Relaxed crystal structures

Cu2GeTe3 (Imm2), relaxed in HSE06:
{"group": "Imm2", "cell": {"a": 12.69, "b": 4.282, "c": 5.986}, "sites": [["Ge", "2a", 0, 0, 0], ["Cu", "4c", 0.3331, 0, 0.028], ["Te", "2b", 0, 0.5, 0.2752], ["Te", "4c", 0.1708, 0, 0.7654]]}

Cu2GeTe3 (Cc), relaxed in HSE06:
{"group": "Cc", "cell": {"a": 7.319, "b": 12.764, "c": 7.335, "beta": 108.33}, "sites": [["Cu", "4a", 0.378, 0.2473, 0.625], ["Cu", "4a", 0.3969, 0.4151, 0.1315], ["Ge", "4a", 0.3716, 0.0858, 0.1104], ["Te", "4a", 0.0146, 0.4151, -0.0033], ["Te", "4a", 0.0001, 0.085, 0.0032], ["Te", "4a", 0.5083, 0.25, -0.0066]]}

Cu2SnTe3 (Cc), relaxed in HSE06:
{"group": "Cc", "cell": {"a": 7.513, "b": 13.029, "c": 7.529, "beta": 108.85}, "sites": [["Cu", "4a", 0.378, 0.2513, 0.622], ["Cu", "4a", 0.3984, 0.4166, 0.1267], ["Sn", "4a", 0.3727, 0.0895, 0.1065], ["Te", "4a", 0.0237, 0.4082, 0.0049], ["Te", "4a", -0.0136, 0.0843, -0.0095], ["Te", "4a", 0.5154, 0.2595, -0.0161]]}

CuAuSnTe3 (Cc), relaxed in HSE06:
{"group": "Cc", "cell": {"a": 7.651, "b": 13.304, "c": 7.654, "beta": 107.99}, "sites": [["Cu", "4a", 0.378, 0.2449, 0.622], ["Au", "4a", 0.444, 0.4108, 0.1423], ["Sn", "4a", 0.3769, 0.0862, 0.1146], ["Te", "4a", 0.0215, 0.4095, 0.0039], ["Te", "4a", -0.0022, 0.092, 0.0083], ["Te", "4a", 0.5231, 0.2476, -0.0233]]}

BiCuIn2Te2 (I-4m2), relaxed in HSE06:
{"group": "I-4m2", "cell": {"a": 4.56, "c": 19.112}, "sites": [["Cu", "2a", 0, 0, 0], ["In", "4e", 0, 0, 0.3414], ["Bi", "2c", 0, 0.5, 0.25], ["Te", "4f", 0, 0.5, 0.5695]]}

BiCu2In3Te4 (I-4m2), relaxed in HSE06:
{"group": "I-4m2", "cell": {"a": 4.512, "c": 31.571}, "sites": [["In", "2a", 0, 0, 0], ["Cu", "4e", 0, 0, 0.4033], ["In", "4e", 0, 0, 0.1942], ["Te", "4f", 0, 0.5, 0.5539], ["Te", "4f", 0, 0.5, 0.1399], ["Bi", "2d", 0, 0.5, 0.75]]}

BiCuGa2Te2 (I-4m2), relaxed in HSE06:
{"group": "I-4m2", "cell": {"a": 4.354, "c": 18.428}, "sites": [["Cu", "2a", 0, 0, 0], ["Ga", "4e", 0, 0, 0.3375], ["Bi", "2c", 0, 0.5, 0.25], ["Te", "4f", 0, 0.5, 0.577]]}

KCuZrTe3 (Cmcm), relaxed in HSE06:
{"group": "Cmcm", "cell": {"a": 4.15, "b": 15.913, "c": 10.923}, "sites": [["Zr", "4a", 0, 0, 0], ["K", "4c", 0, 0.7522, 0.25], ["Cu", "4c", 0, 0.4699, 0.25], ["Te", "8f", 0, 0.3766, 0.054], ["Te", "4c", 0, 0.0702, 0.25]]}
